Relaxed structures: Fd-3m Ge(110) on P-4m2 AlGaAs2(100) [zincblende (110)]

1 cell of Ge(110) on 1 of AlGaAs2(100), with [1-10] along [010]; the film is strained by +0.2% and −0.1% in the plane and +0.1% along its normal. The learned potential PET-MAD placed the film on the substrate, for up to three pairs of terminations. DFT then relaxed up to 6 Å on each side of the interface, with the rest of the substrate held and the rest of the film rigid, and the same atoms of each slab alone.

The strained slab of Fd-3m Ge(110) alone (Ge22H2), relaxed in r2SCAN+rVV10:
24
Lattice="3.9959 0 0 0 5.6719 0 0 0 35.84" pbc="T T F"
Ge 1.996 4.187 7.154
Ge 3.994 5.42 7.928
Ge 1.999 3.052 9.422
Ge 0 1.615 9.47
Ge 0.002 0.177 11.492
Ge 2 4.422 11.467
Ge 0.004 1.605 13.488
Ge 2.002 3.023 13.488
Ge 0.004 0.187 15.49
Ge 2.002 4.441 15.49
Ge 0.004 1.605 17.491
Ge 2.002 3.023 17.491
Ge 0.004 0.187 19.493
Ge 2.002 4.441 19.493
Ge 0.004 1.605 21.495
Ge 2.002 3.023 21.495
Ge 0.006 0.188 23.494
Ge 2.004 4.439 23.494
Ge 0.007 1.605 25.493
Ge 2.006 3.024 25.494
Ge 0.007 0.17 27.463
Ge 2.005 4.462 27.463
H 0.009 1.074 28.711
H 2.009 3.555 28.708

The interface (Al6As12Ga6Ge22H2), relaxed in r2SCAN+rVV10:
48
Lattice="3.9959 0 0 0 5.6719 0 0 0 60.48" pbc="T T F"
As 3.987 1.241 7.526
Al 1.989 2.427 8.183
Ga 0 0.022 9.673
As 1.997 4.26 9.765
As 3.993 1.405 11.74
Al 1.996 2.828 11.765
Ga 0 0 13.751
As 1.998 4.251 13.751
As 0 1.421 15.749
Al 1.998 2.836 15.749
Ga 0 0 17.747
As 1.998 4.251 17.747
As 0 1.421 19.745
Al 1.998 2.836 19.745
Ga 0 0 21.742
As 1.998 4.251 21.742
As 0 1.421 23.74
Al 1.998 2.836 23.74
As 1.996 4.252 25.745
Ga 3.994 5.67 25.733
As 3.992 1.415 27.724
Al 1.994 2.825 27.74
As 1.992 4.294 29.72
Ga 3.99 0.06 29.769
Ge 3.989 1.534 31.709
Ge 1.991 2.948 31.773
Ge 3.987 0.176 33.74
Ge 1.989 4.429 33.732
Ge 3.986 1.586 35.739
Ge 1.988 3.005 35.73
Ge 3.986 0.169 37.733
Ge 1.988 4.423 37.733
Ge 3.986 1.587 39.735
Ge 1.988 3.005 39.735
Ge 3.986 0.169 41.736
Ge 1.988 4.423 41.736
Ge 3.986 1.587 43.738
Ge 1.988 3.005 43.738
Ge 3.986 0.169 45.74
Ge 1.988 4.423 45.74
Ge 3.988 1.586 47.739
Ge 1.99 3.006 47.738
Ge 3.99 0.171 49.739
Ge 1.991 4.423 49.738
Ge 3.99 1.608 51.708
Ge 1.991 2.989 51.708
H 3.993 0.702 52.953
H 1.994 3.893 52.956
